Relaxed structures from a DFT study of a 5-layer stack of BN in Ab Bc Ab Ba Cb stacking; sites lettered from the bottom, anions in capitals

They can include metastable forms, forms that only their symmetry keeps from distorting, and reference structures, such as a clean host or a free molecule. Many lattices were held, and may come from another functional.

A free-standing sheet (5 B and 5 N atoms), relaxed in r2SCAN+rVV10:
10
Lattice="2.1632 -1.2489 0 2.1632 1.2489 0 0 0 27" pbc="T T F"
N 0 0 6.957
B 1.442 0 6.959
N 1.442 0 10.234
B 2.884 0 10.234
N 0 0 13.495
B 1.442 0 13.495
B 0 0 16.767
N 1.442 0 16.768
B 1.442 0 20.044
N 2.884 0 20.046

A free-standing sheet (5 B and 5 N atoms), relaxed in rev-vdW-DF2:
10
Lattice="2.1726 -1.2544 0 2.1726 1.2544 0 0 0 27" pbc="T T F"
N 0 0 6.962
B 1.448 0 6.964
N 1.448 0 10.235
B 2.897 0 10.235
N 0 0 13.493
B 1.448 0 13.493
B 0 0 16.767
N 1.448 0 16.768
B 1.448 0 20.041
N 2.897 0 20.042

A free-standing sheet (5 B and 5 N atoms), relaxed in optB86b-vdW:
10
Lattice="2.1739 -1.2551 0 2.1739 1.2551 0 0 0 27" pbc="T T F"
N 0 0 6.988
B 1.449 0 6.989
N 1.449 0 10.246
B 2.899 0 10.246
N 0 0 13.493
B 1.449 0 13.493
B 0 0 16.756
N 1.449 0 16.757
B 1.449 0 20.015
N 2.899 0 20.017

A free-standing sheet (5 B and 5 N atoms), relaxed in LDA:
10
Lattice="2.156 -1.2447 0 2.156 1.2447 0 0 0 27" pbc="T T F"
N 0 0 7.033
B 1.437 0 7.036
N 1.437 0 10.261
B 2.875 0 10.261
N 0 0 13.489
B 1.437 0 13.489
B 0 0 16.743
N 1.437 0 16.744
B 1.437 0 19.971
N 2.875 0 19.973
